Relaxed crystal structures

Zn3TeSe2 (Cc), relaxed in HSE06+D3:
{"group": "Cc", "cell": {"a": 7.052, "b": 12.22, "c": 7.048, "beta": 109.39}, "sites": [["Zn", "4a", 0, 0.0823, 0], ["Zn", "4a", 0.0217, 0.2409, 0.5017], ["Zn", "4a", 0.0265, 0.4066, 0.0203], ["Te", "4a", 0.3911, 0.0853, 0.1314], ["Se", "4a", 0.39, 0.2542, 0.6328], ["Se", "4a", 0.3914, 0.4172, 0.132]]}

Zn3BeSe4 (P-43m), relaxed in HSE06+D3:
{"group": "P-43m", "cell": {"a": 5.483}, "sites": [["Zn", "3c", 0, 0.5, 0.5], ["Be", "1a", 0, 0, 0], ["Se", "4e", 0.2352, 0.2352, 0.2352]]}

Zn3BeSe4 (I-42m), relaxed in HSE06+D3:
{"group": "I-42m", "cell": {"a": 5.486, "c": 10.934}, "sites": [["Be", "2a", 0, 0, 0], ["Zn", "2b", 0, 0, 0.5], ["Zn", "4d", 0, 0.5, 0.25], ["Se", "8i", 0.2326, 0.2326, 0.1178]]}

MgZn2S3 (Cmc21), relaxed in HSE06+D3:
{"group": "Cmc2_1", "cell": {"a": 11.545, "b": 6.666, "c": 6.266}, "sites": [["Mg", "4a", 0, 0.17, 0], ["Zn", "8b", 0.1683, 0.3346, 0.4982], ["S", "4a", 0, 0.1762, 0.6139], ["S", "8b", 0.1718, 0.3387, 0.1269]]}

MgS (P63mc), no spin, relaxed in HSE06+D3:
{"group": "P6_3mc", "cell": {"a": 3.984, "c": 6.349}, "sites": [["Mg", "2b", "1/3", "2/3", 0], ["S", "2b", "1/3", "2/3", 0.3822]]}
